Relaxed structures from a DFT study of Si substituting for Al at the metastable form of the coincidence interface of RuAl(110) with O-terminated α-quartz SiO2(0001)

They can include metastable forms and reference structures, such as a clean host or a free molecule. Learned potentials proposed many of the starting structures, and made any amorphous part.

A periodic cell (Al63Ru64Si), relaxed in r2SCAN:
128
Lattice="11.9321 0 0 0 11.9321 0 0 0 11.9321" pbc="T T T"
Ru 0.033 0.034 0.035
Ru 2.948 0.034 0.034
Ru 0.033 2.949 0.034
Ru 2.949 2.949 0.034
Ru 5.963 5.964 0.002
Ru 8.951 5.964 0.002
Ru 5.963 8.951 0.002
Ru 8.95 8.951 0.002
Si 1.49 1.491 1.492
Al 4.511 1.491 1.492
Al 7.457 1.491 1.492
Al 10.402 1.492 1.492
Al 1.49 4.511 1.492
Al 4.466 4.466 1.492
Al 7.457 4.474 1.492
Al 10.448 4.466 1.492
Al 1.49 7.457 1.492
Al 4.473 7.457 1.492
Al 7.457 7.457 1.492
Al 10.441 7.458 1.492
Al 1.491 10.404 1.492
Al 4.465 10.449 1.492
Al 7.457 10.441 1.492
Al 10.448 10.448 1.492
Ru 2.949 2.949 2.95
Ru 0.033 0.033 2.95
Ru 2.949 0.034 2.95
Ru 0.033 2.949 2.95
Ru 5.963 2.986 2.986
Ru 8.95 2.986 2.986
Ru 2.984 5.964 2.986
Ru 5.963 5.964 2.983
Ru 8.951 5.964 2.982
Ru 11.929 5.964 2.986
Ru 2.985 8.951 2.986
Ru 5.963 8.951 2.983
Ru 8.951 8.951 2.983
Ru 11.929 8.951 2.986
Ru 5.963 11.929 2.987
Ru 8.95 11.929 2.986
Al 1.49 1.491 4.513
Al 4.466 1.491 4.468
Al 7.457 1.491 4.474
Al 10.447 1.491 4.468
Al 1.49 4.466 4.467
Al 4.466 4.466 4.468
Al 7.457 4.476 4.477
Al 10.447 4.466 4.467
Al 1.491 7.457 4.474
Al 4.475 7.457 4.477
Al 7.457 7.457 4.472
Al 10.438 7.457 4.477
Al 1.491 10.449 4.468
Al 4.465 10.449 4.468
Al 7.457 10.439 4.477
Al 10.447 10.448 4.468
Ru 5.963 0.001 5.964
Ru 8.951 0.001 5.965
Ru 2.984 2.985 5.965
Ru 5.963 2.982 5.964
Ru 8.951 2.982 5.965
Ru 11.928 2.986 5.965
Ru 0 5.964 5.965
Ru 2.981 5.963 5.965
Ru 5.964 5.965 5.966
Ru 8.95 5.965 5.966
Ru 0 8.951 5.965
Ru 2.981 8.951 5.964
Ru 5.964 8.95 5.966
Ru 8.949 8.95 5.966
Ru 2.985 11.929 5.965
Ru 11.928 11.929 5.965
Al 1.49 1.491 7.458
Al 4.473 1.491 7.458
Al 7.457 1.491 7.458
Al 10.441 1.491 7.459
Al 1.491 4.473 7.458
Al 4.475 4.475 7.458
Al 7.457 4.471 7.458
Al 10.438 4.475 7.459
Al 1.491 7.457 7.458
Al 4.471 7.457 7.458
Al 7.457 7.457 7.458
Al 10.443 7.457 7.459
Al 1.49 10.442 7.458
Al 4.475 10.439 7.458
Al 7.457 10.444 7.458
Al 10.438 10.439 7.459
Ru 5.963 0.001 8.952
Ru 8.95 0.001 8.952
Ru 2.985 2.986 8.952
Ru 5.963 2.982 8.952
Ru 8.95 2.982 8.952
Ru 11.929 2.986 8.952
Ru 0 5.963 8.952
Ru 2.981 5.964 8.952
Ru 5.964 5.965 8.95
Ru 8.949 5.965 8.951
Ru 0.001 8.951 8.952
Ru 2.981 8.951 8.952
Ru 5.964 8.95 8.951
Ru 8.949 8.95 8.951
Ru 2.985 11.929 8.952
Ru 11.929 11.929 8.952
Al 1.491 1.491 10.404
Al 4.466 1.491 10.449
Al 7.456 1.491 10.442
Al 10.448 1.491 10.449
Al 1.491 4.466 10.449
Al 4.466 4.466 10.449
Al 7.456 4.476 10.44
Al 10.448 4.466 10.449
Al 1.49 7.458 10.442
Al 4.475 7.457 10.44
Al 7.456 7.457 10.444
Al 10.438 7.458 10.439
Al 1.491 10.449 10.449
Al 4.466 10.449 10.449
Al 7.456 10.439 10.44
Al 10.447 10.448 10.449
Ru 5.963 2.986 11.931
Ru 8.95 2.986 11.93
Ru 2.985 5.964 11.93
Ru 11.928 5.964 11.93
Ru 2.985 8.951 11.93
Ru 11.929 8.951 11.93
Ru 5.963 11.929 11.931
Ru 8.95 11.929 11.93

A periodic cell (Al65O72Ru66Si31), relaxed in r2SCAN with the first 38 atoms held:
234
Lattice="0 8.4365 0 -14.9137 0 0 -0.3775 -0.368 24.6038" pbc="T T T"
Si -12.149 1.539 21.187
Si -7.109 1.477 21.15
Si -4.589 5.694 21.161
Si -9.642 5.775 21.164
Si -2.191 1.655 21.312
Si -14.53 5.957 21.252
O -5.841 2.028 22.003
O -3.254 6.054 22.018
O -13.243 0.809 22.143
O -10.845 1.827 22.109
O -10.687 4.999 22.146
O -5.65 5.104 22.238
O -13.221 6.101 22.187
O -8.434 6.204 22.179
O -8.008 0.705 22.294
O -0.905 1.721 22.322
O -3.345 1.263 22.426
O -0.666 5.483 22.448
Al -5.066 1.272 23.49
Al -14.29 1.354 23.508
Al -2.251 5.518 23.451
Ru -9.938 3.483 23.61
Ru -6.444 3.463 23.625
Al -11.145 5.762 23.739
Ru -9.379 7.643 23.668
Ru -12.75 7.711 23.694
Ru -3.587 7.673 23.72
Al -10.987 1.09 23.755
Al -8.199 1.656 23.828
Ru -0.695 3.489 23.822
Al -8.128 5.328 23.751
Al -14.022 5.457 23.793
Ru -6.732 7.784 23.785
Al -2.129 1.328 23.922
Ru -3.637 3.45 23.909
Al -5.231 5.747 23.873
Ru -0.716 7.587 23.914
Ru -12.616 3.34 23.998
Ru -6.241 1.721 1.112
Ru -12.247 1.821 1.06
Ru -3.239 5.914 1.118
Ru -9.243 5.963 1.142
Ru -9.26 1.733 1.189
Ru -0.244 1.708 1.209
Ru -3.335 1.764 1.194
Al -7.763 3.847 1.172
Ru -12.217 5.932 1.183
Ru -6.298 5.97 1.186
Ru -0.342 6.013 1.15
Al -10.74 8.056 1.163
Al -4.754 8.06 1.207
Al -1.741 3.823 1.302
Al -13.816 3.899 1.333
Al -10.636 3.88 1.319
Al -4.844 3.87 1.26
Al -13.654 8.067 1.267
Al -7.779 8.072 1.264
Al -1.856 8.11 1.286
Al -13.687 1.737 3.329
Al -7.734 1.723 3.299
Al -1.796 1.734 3.31
Al -10.766 1.751 3.306
Al -4.808 1.751 3.317
Ru -9.221 3.834 3.349
Ru -3.285 3.841 3.329
Ru -12.23 3.857 3.348
Ru -6.296 3.862 3.314
Al -13.735 5.965 3.31
Al -10.717 5.952 3.303
Al -7.795 5.979 3.301
Al -4.745 5.952 3.269
Al -1.8 5.963 3.309
Ru -12.211 8.062 3.313
Ru -9.272 8.082 3.314
Ru -6.256 8.062 3.32
Ru -3.299 8.073 3.322
Ru -0.293 8.071 3.33
Ru -0.307 3.843 3.385
Ru -3.296 1.743 5.426
Ru -0.294 1.742 5.428
Ru -9.259 1.751 5.442
Ru -6.259 1.75 5.449
Al -4.769 3.855 5.406
Ru -9.257 5.945 5.441
Ru -12.227 5.958 5.418
Ru -6.258 5.964 5.378
Ru -3.271 5.962 5.416
Ru -0.321 5.951 5.423
Al -13.726 8.06 5.44
Al -10.742 8.066 5.434
Al -7.775 8.074 5.413
Al -4.756 8.074 5.421
Al -1.796 8.075 5.426
Ru -12.234 1.73 5.454
Al -13.696 3.848 5.479
Al -10.77 3.844 5.454
Al -7.746 3.849 5.455
Al -1.812 3.844 5.473
Al -7.699 5.952 7.446
Al -4.768 5.977 7.435
Al -7.745 1.75 7.51
Al -1.807 1.755 7.486
Al -10.747 5.95 7.527
Al -13.759 5.958 7.467
Ru -6.248 8.089 7.521
Ru -3.261 8.072 7.545
Ru -0.338 8.059 7.546
Al -13.743 1.733 7.561
Al -10.768 1.737 7.553
Al -4.751 1.74 7.598
Ru -9.225 3.842 7.587
Ru -6.247 3.84 7.574
Ru -0.289 3.843 7.557
Ru -12.224 3.857 7.647
Ru -3.329 3.852 7.554
Al -1.803 5.953 7.594
Ru -12.24 8.047 7.562
Ru -9.257 8.049 7.578
Si -7.732 8.087 9.346
Al -1.806 3.97 9.497
Al -13.771 8.091 9.534
Ru -6.145 6.046 9.641
Al -4.68 8.168 9.605
Ru -9.262 1.652 9.667
Al -13.806 3.748 9.712
Al -10.554 3.816 9.715
Al -4.847 3.788 9.701
Ru -7.754 3.973 9.654
Ru -12.352 5.885 9.705
Ru -9.134 6.03 9.685
Ru -3.437 5.95 9.7
Al -10.925 8.041 9.691
Al -1.809 7.957 9.669
Ru -12.274 1.727 9.803
Ru -6.319 1.696 9.768
Ru -0.442 1.724 9.778
Ru -3.156 1.781 9.797
Ru -0.198 5.941 9.823
Ru -10.724 5.895 11.498
Ru -9.145 8.045 11.527
Ru -6.81 8.173 11.468
Al -7.818 2.503 11.66
Ru -12.047 3.737 11.688
Al -1.874 5.732 11.696
Al -13.883 1.276 11.84
Al -4.667 1.63 11.788
Ru -10.743 1.767 11.791
Al -1.296 2.708 11.841
Al -6.907 5.567 11.909
Al -13.496 6.377 12.091
O -4.993 0.151 12.75
O -2.165 4.093 12.693
O -7.273 4.105 12.824
O -14.375 8.118 12.771
O -13.493 4.749 12.96
O -10.252 0.268 13.081
O -8.965 2.436 13.067
O -14.777 2.469 13.079
O -4.445 2.798 13.055
O -11.997 6.769 13.069
O -1.732 6.766 13.078
O -6.659 6.706 13.263
Si -3.378 3.702 13.792
Si -0.737 7.766 13.805
Si -13.963 3.597 13.996
Si -8.33 3.601 13.981
Si -11.191 7.781 14.026
Si -5.819 7.905 13.971
O -1.589 0.599 14.366
O -4.097 4.997 14.418
O -9.398 4.69 14.496
O -6.836 0.544 14.631
O -12.235 0.3 14.802
O -12.784 2.857 14.85
O -2.617 2.922 14.986
O -14.905 4.389 15.04
O -14.944 7.065 15.085
O -10.216 7.071 15.107
O -7.485 3.053 15.237
O -4.872 7.359 15.155
Si -2.015 1.568 15.601
Si -12.211 1.612 15.737
Si -9.567 5.737 15.732
Si -4.405 5.918 15.71
Si -7.02 1.617 15.819
Si -14.577 5.73 15.893
O -10.701 1.864 16.273
O -13.013 5.807 16.286
O -0.689 1.926 16.441
O -8.111 5.979 16.38
O -3.037 6.114 16.536
O -3.104 0.945 16.623
O -5.615 1.825 16.577
O -5.565 5.294 16.663
O -8.183 1.106 16.809
O -10.558 5.171 16.883
O -13.147 1.31 17.018
O -0.524 5.62 17.242
Si -9.64 1.413 17.429
Si -6.979 5.498 17.44
Si -4.433 1.237 17.501
Si -12.014 5.485 17.517
Si -14.626 1.476 17.634
Si -2.054 5.666 17.725
O -4.883 -0.151 18.18
O -10.079 0.037 18.152
O -7.406 4.119 18.18
O -2.459 4.202 18.244
O -15.164 0.093 18.271
O -12.542 4.187 18.318
O -9.547 2.618 18.501
O -11.98 6.735 18.542
O -6.862 6.647 18.57
O -4.168 2.302 18.691
O -14.592 2.598 18.795
O -2.109 6.737 18.933
Si -8.489 3.572 19.266
Si -5.913 7.726 19.294
Si -11.037 7.826 19.279
Si -3.408 3.544 19.362
Si -13.553 3.646 19.456
Si -1.121 7.89 19.469
O -6.786 0.487 19.917
O -11.915 0.58 19.909
O -4.423 4.648 19.935
O -9.244 4.83 19.921
O -14.415 4.849 20.098
O -2.062 0.558 20.16
O -7.816 2.754 20.471
O -10.223 7.124 20.479
O -5.101 7.073 20.51
O -12.726 2.945 20.639
O -2.502 3.065 20.62
O -15.027 7.33 20.595

A periodic cell (Al65O72Ru66Si31), relaxed in r2SCAN with the first 38 atoms held:
234
Lattice="0 8.4365 0 -14.9137 0 0 -0.3775 -0.368 24.6038" pbc="T T T"
Si -12.149 1.539 21.187
Si -7.109 1.477 21.15
Si -4.589 5.694 21.161
Si -9.642 5.775 21.164
Si -2.191 1.655 21.312
Si -14.53 5.957 21.252
O -5.841 2.028 22.003
O -3.254 6.054 22.018
O -13.243 0.809 22.143
O -10.845 1.827 22.109
O -10.687 4.999 22.146
O -5.65 5.104 22.238
O -13.221 6.101 22.187
O -8.434 6.204 22.179
O -8.008 0.705 22.294
O -0.905 1.721 22.322
O -3.345 1.263 22.426
O -0.666 5.483 22.448
Al -5.066 1.272 23.49
Al -14.29 1.354 23.508
Al -2.251 5.518 23.451
Ru -9.938 3.483 23.61
Ru -6.444 3.463 23.625
Al -11.145 5.762 23.739
Ru -9.379 7.643 23.668
Ru -12.75 7.711 23.694
Ru -3.587 7.673 23.72
Al -10.987 1.09 23.755
Al -8.199 1.656 23.828
Ru -0.695 3.489 23.822
Al -8.128 5.328 23.751
Al -14.022 5.457 23.793
Ru -6.732 7.784 23.785
Al -2.129 1.328 23.922
Ru -3.637 3.45 23.909
Al -5.231 5.747 23.873
Ru -0.716 7.587 23.914
Ru -12.616 3.34 23.998
Ru -6.239 1.718 1.112
Ru -12.246 1.818 1.06
Ru -3.238 5.91 1.118
Ru -9.243 5.96 1.142
Ru -9.259 1.73 1.189
Ru -0.244 1.705 1.208
Ru -3.334 1.761 1.194
Al -7.761 3.845 1.171
Ru -12.217 5.928 1.183
Ru -6.297 5.967 1.186
Ru -0.342 6.009 1.15
Al -10.74 8.053 1.16
Al -4.752 8.056 1.208
Al -1.741 3.819 1.303
Al -13.817 3.895 1.332
Al -10.634 3.876 1.318
Al -4.841 3.867 1.261
Al -13.655 8.063 1.267
Al -7.778 8.069 1.263
Al -1.854 8.107 1.286
Al -13.688 1.731 3.326
Al -10.764 1.745 3.305
Al -7.73 1.718 3.298
Al -4.805 1.745 3.317
Al -1.795 1.728 3.312
Ru -9.217 3.828 3.347
Ru -3.283 3.836 3.333
Ru -12.229 3.851 3.344
Ru -6.294 3.857 3.315
Al -10.718 5.945 3.304
Al -4.743 5.947 3.27
Al -13.735 5.959 3.309
Al -7.792 5.974 3.3
Al -1.796 5.958 3.314
Ru -12.21 8.056 3.31
Ru -9.271 8.077 3.309
Ru -6.253 8.056 3.318
Ru -3.295 8.067 3.322
Ru -0.292 8.065 3.332
Ru -0.307 3.838 3.385
Ru -12.234 1.722 5.447
Ru -9.253 1.748 5.436
Ru -3.296 1.737 5.43
Ru -0.29 1.735 5.429
Al -10.768 3.836 5.446
Al -4.763 3.849 5.41
Ru -12.23 5.947 5.42
Ru -9.254 5.934 5.437
Ru -0.312 5.941 5.431
Ru -6.257 5.951 5.378
Ru -3.268 5.952 5.419
Al -13.722 8.051 5.441
Al -10.749 8.057 5.424
Al -7.77 8.067 5.404
Al -4.747 8.065 5.416
Al -1.793 8.066 5.43
Ru -6.255 1.75 5.45
Al -13.698 3.84 5.473
Al -7.744 3.843 5.458
Al -1.807 3.836 5.48
Al -4.759 5.961 7.437
Al -10.769 1.728 7.548
Al -7.736 1.726 7.524
Al -1.805 1.724 7.47
Al -13.751 5.94 7.49
Al -10.752 5.935 7.526
Al -7.7 5.966 7.463
Ru -9.29 8.045 7.521
Ru -6.209 8.083 7.476
Al -13.736 1.721 7.557
Al -4.744 1.742 7.608
Ru -12.229 3.837 7.627
Ru -9.226 3.832 7.583
Ru -6.242 3.838 7.575
Ru -3.301 3.839 7.59
Ru -0.303 3.827 7.592
Al -1.792 5.957 7.571
Ru -12.245 8.037 7.563
Ru -0.329 8.048 7.553
Ru -3.257 8.066 7.561
Al -7.738 8.059 9.349
Si -1.792 3.971 9.439
Al -13.773 8.057 9.545
Ru -7.76 3.944 9.645
Ru -6.123 6.018 9.63
Al -4.691 8.142 9.616
Ru -9.275 1.685 9.671
Ru -0.431 1.765 9.747
Al -13.747 3.757 9.71
Al -10.597 3.802 9.697
Al -4.876 3.8 9.73
Ru -12.315 5.893 9.722
Ru -3.37 5.896 9.685
Ru -9.172 5.971 9.703
Al -10.867 8.035 9.668
Al -1.799 7.974 9.669
Ru -12.275 1.698 9.81
Ru -6.281 1.702 9.794
Ru -3.127 1.849 9.806
Ru -0.246 5.876 9.818
Ru -10.703 5.864 11.546
Ru -6.839 8.219 11.542
Ru -9.145 8.02 11.575
Al -7.819 2.471 11.669
Ru -12.034 3.728 11.708
Al -1.88 5.734 11.709
Al -13.915 1.291 11.827
Al -4.642 1.637 11.805
Ru -10.737 1.749 11.787
Al -1.35 2.736 11.788
Al -6.975 5.612 11.89
Al -13.493 6.367 12.07
O -2.187 4.114 12.679
O -4.94 0.166 12.779
O -7.31 4.136 12.799
O -14.389 8.138 12.758
O -13.501 4.744 12.949
O -14.822 2.487 13.044
O -10.274 0.276 13.104
O -8.959 2.423 13.082
O -4.464 2.826 13.058
O -12.012 6.765 13.076
O -1.737 6.781 13.078
O -6.625 6.722 13.256
Si -3.388 3.721 13.792
Si -0.737 7.777 13.803
Si -13.996 3.594 13.975
Si -8.333 3.611 13.973
Si -11.21 7.775 14.038
Si -5.794 7.922 13.979
O -1.586 0.603 14.38
O -4.092 5.017 14.428
O -9.413 4.684 14.501
O -6.82 0.558 14.633
O -12.256 0.286 14.818
O -12.824 2.837 14.826
O -2.619 2.932 14.973
O -14.924 4.394 15.025
O -14.934 7.066 15.072
O -10.231 7.065 15.115
O -7.465 3.075 15.22
O -4.874 7.369 15.181
Si -2.026 1.58 15.601
Si -12.239 1.611 15.733
Si -9.577 5.733 15.736
Si -4.409 5.926 15.724
Si -7.025 1.635 15.813
Si -14.581 5.729 15.883
O -10.733 1.878 16.273
O -13.018 5.794 16.281
O -8.119 5.978 16.381
O -0.714 1.947 16.458
O -3.125 0.958 16.613
O -5.638 1.836 16.604
O -3.045 6.121 16.556
O -5.571 5.292 16.666
O -8.211 1.127 16.778
O -10.563 5.166 16.891
O -13.171 1.317 17.018
O -0.527 5.624 17.233
Si -9.661 1.423 17.419
Si -6.985 5.497 17.441
Si -4.445 1.241 17.506
Si -12.021 5.481 17.518
Si -14.646 1.481 17.641
Si -2.053 5.663 17.731
O -10.09 0.042 18.141
O -4.884 -0.152 18.183
O -7.413 4.117 18.179
O -2.456 4.195 18.243
O -15.181 0.093 18.268
O -12.553 4.184 18.318
O -9.557 2.618 18.5
O -11.986 6.734 18.54
O -6.867 6.646 18.57
O -4.168 2.299 18.7
O -14.602 2.593 18.812
O -2.103 6.722 18.949
Si -8.495 3.568 19.265
Si -5.915 7.724 19.294
Si -11.04 7.825 19.273
Si -3.406 3.543 19.364
Si -13.558 3.643 19.46
Si -1.123 7.886 19.475
O -6.787 0.487 19.918
O -11.916 0.579 19.91
O -4.42 4.648 19.935
O -9.246 4.827 19.923
O -14.418 4.849 20.099
O -2.066 0.553 20.166
O -7.82 2.751 20.47
O -10.221 7.122 20.471
O -5.104 7.071 20.511
O -12.725 2.947 20.642
O -2.498 3.066 20.622
O -15.02 7.333 20.596

A periodic cell (Al65O72Ru66Si31), relaxed in r2SCAN with the first 38 atoms held:
234
Lattice="0 8.4365 0 -14.9137 0 0 -0.3775 -0.368 24.6038" pbc="T T T"
Si -12.149 1.539 21.187
Si -7.109 1.477 21.15
Si -4.589 5.694 21.161
Si -9.642 5.775 21.164
Si -2.191 1.655 21.312
Si -14.53 5.957 21.252
O -5.841 2.028 22.003
O -3.254 6.054 22.018
O -13.243 0.809 22.143
O -10.845 1.827 22.109
O -10.687 4.999 22.146
O -5.65 5.104 22.238
O -13.221 6.101 22.187
O -8.434 6.204 22.179
O -8.008 0.705 22.294
O -0.905 1.721 22.322
O -3.345 1.263 22.426
O -0.666 5.483 22.448
Al -5.066 1.272 23.49
Al -14.29 1.354 23.508
Al -2.251 5.518 23.451
Ru -9.938 3.483 23.61
Ru -6.444 3.463 23.625
Al -11.145 5.762 23.739
Ru -9.379 7.643 23.668
Ru -12.75 7.711 23.694
Ru -3.587 7.673 23.72
Al -10.987 1.09 23.755
Al -8.199 1.656 23.828
Ru -0.695 3.489 23.822
Al -8.128 5.328 23.751
Al -14.022 5.457 23.793
Ru -6.732 7.784 23.785
Al -2.129 1.328 23.922
Ru -3.637 3.45 23.909
Al -5.231 5.747 23.873
Ru -0.716 7.587 23.914
Ru -12.616 3.34 23.998
Ru -6.24 1.721 1.112
Ru -12.247 1.821 1.061
Ru -3.239 5.913 1.117
Ru -9.244 5.963 1.142
Ru -9.261 1.733 1.189
Ru -0.245 1.708 1.208
Ru -3.335 1.764 1.193
Al -7.763 3.847 1.171
Ru -12.217 5.931 1.183
Ru -6.298 5.97 1.185
Ru -0.342 6.012 1.15
Al -10.741 8.055 1.16
Al -4.753 8.059 1.205
Al -1.741 3.822 1.302
Al -13.816 3.898 1.332
Al -10.636 3.88 1.319
Al -4.843 3.871 1.26
Al -13.654 8.067 1.264
Al -7.779 8.072 1.263
Al -1.856 8.11 1.285
Al -13.689 1.737 3.329
Al -7.734 1.722 3.296
Al -1.794 1.733 3.308
Al -10.766 1.751 3.307
Al -4.808 1.752 3.32
Ru -9.219 3.833 3.349
Ru -3.285 3.842 3.33
Ru -12.231 3.856 3.347
Ru -6.297 3.862 3.313
Al -13.737 5.964 3.311
Al -10.718 5.951 3.305
Al -7.795 5.98 3.299
Al -4.746 5.952 3.271
Al -1.797 5.964 3.308
Ru -12.213 8.062 3.309
Ru -9.274 8.082 3.307
Ru -6.253 8.062 3.317
Ru -3.3 8.074 3.321
Ru -0.291 8.07 3.327
Ru -0.307 3.843 3.384
Ru -3.289 1.743 5.427
Ru -0.295 1.741 5.429
Ru -9.256 1.757 5.439
Ru -6.266 1.755 5.448
Al -4.769 3.854 5.405
Ru -9.255 5.941 5.44
Ru -12.231 5.955 5.418
Ru -6.263 5.963 5.378
Ru -3.265 5.964 5.413
Ru -0.319 5.952 5.427
Al -13.726 8.059 5.438
Al -10.751 8.065 5.42
Al -7.774 8.075 5.398
Al -4.753 8.076 5.417
Al -1.791 8.075 5.418
Ru -12.237 1.73 5.452
Al -13.701 3.847 5.479
Al -10.77 3.844 5.453
Al -1.81 3.844 5.475
Al -7.745 3.851 5.462
Al -4.763 5.96 7.41
Al -7.739 1.737 7.526
Al -1.806 1.755 7.491
Al -10.753 5.944 7.526
Al -13.755 5.954 7.48
Al -7.697 5.977 7.47
Ru -9.292 8.053 7.512
Ru -6.203 8.092 7.5
Ru -0.337 8.057 7.544
Al -13.748 1.732 7.565
Al -10.769 1.741 7.551
Al -4.752 1.762 7.569
Ru -9.224 3.844 7.591
Ru -0.294 3.843 7.562
Ru -12.229 3.85 7.638
Ru -6.246 3.854 7.588
Ru -3.327 3.857 7.561
Al -1.801 5.954 7.597
Ru -12.246 8.048 7.56
Ru -3.266 8.073 7.564
Al -7.775 8.074 9.349
Al -1.829 3.961 9.502
Al -13.766 8.081 9.537
Si -4.719 8.182 9.483
Ru -6.085 6.079 9.647
Ru -9.273 1.698 9.674
Al -13.797 3.753 9.708
Al -10.591 3.811 9.706
Al -4.827 3.795 9.72
Ru -7.741 3.966 9.655
Ru -12.331 5.894 9.718
Ru -9.167 5.972 9.7
Ru -3.454 6.019 9.698
Al -10.872 8.045 9.666
Al -1.777 7.96 9.675
Ru -12.276 1.716 9.804
Ru -6.263 1.669 9.786
Ru -3.2 1.703 9.777
Ru -0.451 1.729 9.784
Ru -0.207 5.932 9.823
Ru -10.719 5.87 11.535
Ru -6.851 8.202 11.534
Ru -9.154 8.016 11.579
Al -7.807 2.472 11.66
Ru -12.054 3.723 11.699
Al -1.895 5.738 11.692
Al -13.879 1.271 11.841
Al -4.661 1.596 11.804
Ru -10.742 1.755 11.796
Al -1.272 2.72 11.846
Al -7.043 5.606 11.876
Al -13.491 6.372 12.092
O -2.166 4.091 12.686
O -4.973 0.135 12.776
O -7.303 4.12 12.801
O -14.374 8.114 12.77
O -4.432 2.785 13.047
O -13.499 4.743 12.963
O -10.274 0.279 13.111
O -8.961 2.417 13.067
O -14.776 2.464 13.088
O -12.004 6.759 13.088
O -1.733 6.766 13.075
O -6.663 6.703 13.25
Si -3.375 3.695 13.79
Si -0.736 7.761 13.803
Si -13.961 3.592 14.003
Si -8.334 3.596 13.97
Si -11.202 7.773 14.046
Si -5.822 7.891 13.978
O -1.584 0.593 14.369
O -4.094 4.985 14.422
O -9.408 4.674 14.502
O -6.838 0.529 14.644
O -12.249 0.285 14.828
O -12.781 2.85 14.852
O -2.609 2.918 14.982
O -14.901 4.382 15.05
O -14.942 7.056 15.08
O -10.219 7.06 15.118
O -7.47 3.051 15.216
O -4.888 7.337 15.168
Si -2.013 1.564 15.601
Si -12.214 1.608 15.747
Si -9.569 5.725 15.736
Si -4.409 5.9 15.716
Si -7.017 1.619 15.816
Si -14.575 5.727 15.897
O -10.703 1.861 16.277
O -13.011 5.807 16.29
O -0.691 1.925 16.446
O -8.109 5.967 16.378
O -3.041 6.107 16.543
O -3.106 0.942 16.621
O -5.614 1.829 16.577
O -5.565 5.27 16.669
O -8.182 1.123 16.813
O -10.557 5.162 16.891
O -13.148 1.318 17.033
O -0.524 5.624 17.244
Si -9.642 1.414 17.433
Si -6.979 5.488 17.441
Si -4.434 1.237 17.5
Si -12.013 5.481 17.521
Si -14.63 1.476 17.642
Si -2.054 5.664 17.728
O -4.886 -0.15 18.18
O -10.076 0.034 18.152
O -7.412 4.111 18.181
O -2.454 4.198 18.247
O -15.167 0.09 18.273
O -12.549 4.184 18.318
O -9.557 2.614 18.512
O -11.977 6.73 18.547
O -6.86 6.641 18.568
O -4.166 2.3 18.691
O -14.601 2.596 18.806
O -2.11 6.733 18.938
Si -8.495 3.568 19.269
Si -5.915 7.724 19.292
Si -11.035 7.825 19.28
Si -3.407 3.543 19.363
Si -13.557 3.644 19.458
Si -1.123 7.887 19.472
O -6.788 0.485 19.918
O -11.914 0.58 19.909
O -4.422 4.647 19.935
O -9.246 4.83 19.921
O -14.416 4.849 20.099
O -2.063 0.557 20.162
O -7.818 2.755 20.475
O -10.221 7.125 20.481
O -5.102 7.072 20.509
O -12.726 2.946 20.641
O -2.502 3.066 20.623
O -15.027 7.331 20.597
